Relaxed surfaces of Er2NiCu (Amm2)

Miller indices refer to the conventional cell with roughly a = 4.3 Å, b = 3.6 Å, c = 10.0 Å. A slab's termination, or an adsorbate's site, needn't be the most stable one. Unless it was free, the lattice is the bulk crystal's, which may come from another functional.

A (001) slab (2 Cu, 4 Er and 2 Ni atoms), relaxed in RPBE with the first 4 atoms held:
8
Lattice="3.724 0 0 0 4.376 0 0 0 23.2765" pbc="T T F"
Er 0 2.188 6.438
Ni 1.862 0 7.176
Cu 1.862 2.188 8.561
Er 0 0 9.25
Er 1.862 2.188 11.527
Ni 0 0 12.24
Cu 0 2.188 13.708
Er 1.862 0 14.252

A (001) slab with CO added as an adsorbate (1 C, 4 Cu, 8 Er, 4 Ni and 1 O atoms), relaxed in RPBE with the first 8 atoms held:
18
Lattice="3.724 4.376 0 -3.724 4.376 0 0 0 23.2765" pbc="T T F"
Er -1.862 4.376 6.54
Er 1.862 4.376 6.54
Cu 0 2.188 7.082
Cu 0 6.564 7.082
Ni 0 0 8.566
Ni 0 4.376 8.566
Er -1.862 2.188 9.25
Er 1.862 2.188 9.25
Er 0.007 4.366 11.563
Er -0.004 8.742 11.563
Cu 1.864 2.195 12.257
Cu 1.863 6.552 12.288
Ni -1.861 4.341 13.549
Ni 1.865 4.48 13.71
Er 0.061 2.125 14.476
Er -0.058 6.499 14.476
C 1.864 3.793 15.322
O 1.865 2.701 16.026

A (001) slab with CO added as an adsorbate (1 C, 4 Cu, 8 Er, 4 Ni and 1 O atoms), relaxed in RPBE with the first 8 atoms held:
18
Lattice="3.724 4.376 0 -3.724 4.376 0 0 0 23.2765" pbc="T T F"
Er -1.862 4.376 6.54
Er 1.862 4.376 6.54
Cu 0 2.188 7.082
Cu 0 6.564 7.082
Ni 0 0 8.566
Ni 0 4.376 8.566
Er -1.862 2.188 9.25
Er 1.862 2.188 9.25
Er 0.002 4.376 11.536
Er 3.722 4.376 11.536
Cu 1.862 2.231 12.266
Cu 1.862 6.522 12.266
Ni -1.862 4.376 13.576
Ni 1.862 4.376 13.921
Er 0 2.188 14.356
Er 0 6.564 14.355
C 1.863 4.375 15.682
O 1.864 4.373 16.879
